Relaxed structures from a DFT study of the aqueous equilibrium [Ti(OH)4(H2O)2] + H3P2O7⁻ + H⁺ ⇌ [TiO(H2P2O7)(H2O)3] + 2 H2O; ligand, in any protonation state: pyrophosphate

They can include metastable forms and fragments. Learned potentials proposed many of the starting structures.

A dissolved species (8 H, 11 O, 2 P and 1 Ti atoms, singlet), relaxed in B3LYP-D4 in a continuum of water:
22
pbc="F F F"
Ti -1.141 0.49 0.591
O 3.023 1.178 2.155
P 2.032 0.609 1.225
O 0.59 1.116 1.308
O 2.509 0.752 -0.277
O 1.939 -0.99 1.485
P 0.849 -2.087 1.017
O -0.473 -1.348 0.859
O 1.258 -2.446 -0.48
O 0.908 -3.236 1.939
O -2.179 0.719 1.827
O -1.412 2.402 -0.253
O 0.139 0.263 -1.501
O -2.596 -0.263 -0.731
H 1.758 0.616 -0.914
H 2.019 -3.046 -0.564
H -2.277 2.836 -0.167
H -1.063 2.636 -1.129
H -0.121 0.79 -2.275
H 0.195 -0.656 -1.812
H -3.528 -0.013 -0.616
H -2.428 -0.323 -1.686

A dissolved species (10 H, 12 O, 2 P and 1 Ti atoms, singlet), relaxed in B3LYP-D4 in a continuum of water:
25
pbc="F F F"
Ti 1.429 0.293 -0.589
O -3.862 0.199 1.869
P -2.592 0.481 1.164
O -1.29 0.46 1.923
O -2.735 1.87 0.378
O -2.469 -0.624 -0.036
P -1.703 -0.659 -1.44
O -0.389 0.107 -1.253
O -2.611 0.201 -2.423
O -1.627 -2.045 -1.933
O 2.179 1.258 -1.658
O 0.713 1.647 0.799
O 0.557 -1.416 1.112
O 1.935 -1.558 -1.447
O 3.117 0.087 0.672
H -1.893 2.265 0.092
H -2.712 1.139 -2.178
H 1.32 2.125 1.385
H -0.054 1.278 1.347
H 1.146 -1.694 1.828
H -0.16 -0.9 1.547
H 1.718 -2.357 -0.935
H 2.819 -1.692 -1.828
H 3.162 -0.628 1.329
H 4.001 0.164 0.275

A dissolved species (10 H, 12 O, 2 P and 1 Ti atoms, singlet), relaxed in B3LYP-D4 in a continuum of water:
25
pbc="F F F"
Ti -0.538 1.257 -0.145
O -1.396 -2.402 -0.204
P 0.063 -2.748 -0.077
O 0.757 -2.231 1.151
O 0.305 -4.31 -0.278
O 0.86 -2.264 -1.391
P 1.172 -0.789 -2
O -0.053 0.072 -1.434
O 1.095 -0.914 -3.477
O 2.411 -0.225 -1.361
O -1.456 2.452 -1.09
O -2.049 0.003 0.367
O 1.376 2.013 -0.417
O 0.39 0.29 1.497
O -0.793 2.593 1.453
H -0.123 -4.867 0.395
H -1.896 3.292 -0.879
H -2.431 0.068 1.259
H -1.841 -0.992 0.177
H 1.977 1.262 -0.724
H 1.813 2.475 0.317
H 0.539 -0.713 1.397
H 1.234 0.663 1.8
H -1.048 3.525 1.347
H -0.368 2.491 2.32

A dissolved species with 12 outer waters (32 H, 23 O, 2 P and 1 Ti atoms, singlet), relaxed in B3LYP-D4 in a continuum of water:
58
pbc="F F F"
Ti -1.331 -0.108 0.129
O 2.859 1.351 0.953
P 1.847 0.534 0.246
O 0.377 0.835 0.561
O 2.035 0.596 -1.312
O 2.061 -1.013 0.651
P 1.112 -2.302 0.393
O -0.268 -1.767 0.043
O 1.667 -2.962 -0.912
O 1.201 -3.168 1.599
O -1.985 -0.168 1.644
O -2.204 1.618 -0.471
O -0.372 0.077 -2.118
O -2.821 -1.138 -0.907
H 1.155 0.414 -1.781
H 2.529 -3.542 -0.839
H -2.526 2.289 0.203
H -1.884 2.096 -1.292
H -0.721 0.817 -2.659
H -0.311 -0.745 -2.663
H -3.405 -0.603 -1.468
H -2.601 -1.984 -1.422
O -1.188 2.603 -2.687
H -0.34 3.109 -2.542
H -1.713 3.11 -3.325
O 0.135 -2.367 -3.178
H 0.527 -2.553 -4.044
H 0.801 -2.634 -2.507
O -0.191 3.258 1.873
H -1.147 3.455 1.781
H -0.079 2.391 1.43
O -0.779 -2.089 3.427
H -0.092 -2.508 2.871
H -1.198 -1.433 2.834
O 1.972 4.07 0.324
H 2.461 3.246 0.517
H 1.155 3.97 0.863
O -2.204 -3.315 -2.177
H -2.842 -3.561 -2.864
H -1.374 -3.071 -2.657
O 3.548 -4.542 1.993
H 2.676 -4.081 1.959
H 3.358 -5.425 2.346
O 1.151 3.857 -2.276
H 1.838 3.335 -2.718
H 1.449 3.921 -1.331
O -2.952 3.299 1.415
H -3.613 3.984 1.232
H -3.342 2.697 2.104
O -3.646 1.375 3.168
H -4.549 1.028 3.108
H -3.087 0.729 2.671
O 3.778 -4.345 -0.69
H 3.696 -5.209 -1.123
H 3.794 -4.533 0.288
O 2.015 2.361 3.491
H 1.184 2.769 3.181
H 2.384 1.973 2.671

A dissolved species with 12 outer waters (32 H, 23 O, 2 P and 1 Ti atoms, singlet), relaxed in B3LYP-D4 in a continuum of water:
58
pbc="F F F"
Ti -0.273 -0.154 0.439
O 3.765 0.955 2.092
P 2.827 0.179 1.252
O 1.373 0.65 1.199
O 3.358 0.054 -0.226
O 2.771 -1.339 1.816
P 1.812 -2.552 1.328
O 0.526 -1.899 0.83
O 2.566 -3.166 0.094
O 1.674 -3.518 2.442
O -1.364 0.013 1.683
O -0.709 1.594 -0.504
O 1.124 -0.403 -1.493
O -1.651 -1.072 -0.853
H 2.602 -0.156 -0.86
H 2.06 -3.13 -0.787
H -1.629 1.98 -0.485
H -0.23 1.873 -1.332
H 1.043 0.297 -2.172
H 1.084 -1.296 -1.912
H -2.574 -0.853 -0.565
H -1.576 -0.799 -1.817
O -3.187 2.49 -0.246
H -3.664 1.636 -0.129
H -3.63 2.959 -0.968
O 1.124 -3.05 -2.058
H 0.268 -3.458 -1.738
H 1.401 -3.543 -2.845
O -0.952 -4.607 1.701
H -0.04 -4.423 2.001
H -1.469 -3.855 2.075
O -1.813 2.745 2.28
H -2.388 2.91 1.509
H -1.628 1.784 2.207
O -2.301 -2.416 2.779
H -1.963 -1.571 2.407
H -3.251 -2.405 2.589
O -1.191 -3.879 -0.995
H -1.056 -4.186 -0.066
H -1.481 -2.948 -0.898
O 2.19 3.657 -0.687
H 3.067 3.455 -0.287
H 1.578 3.728 0.081
O 0.928 2.142 -2.494
H 0.705 2.672 -3.273
H 1.496 2.718 -1.906
O 4.605 3.189 0.642
H 4.392 2.402 1.194
H 5.338 2.902 0.075
O 0.605 3.94 1.59
H -0.259 3.516 1.818
H 0.504 4.868 1.847
O -3.866 -0.106 0.37
H -3.271 -0.075 1.147
H -4.67 -0.564 0.659
O -1.429 -0.305 -3.374
H -0.979 0.555 -3.379
H -2.287 -0.138 -3.797
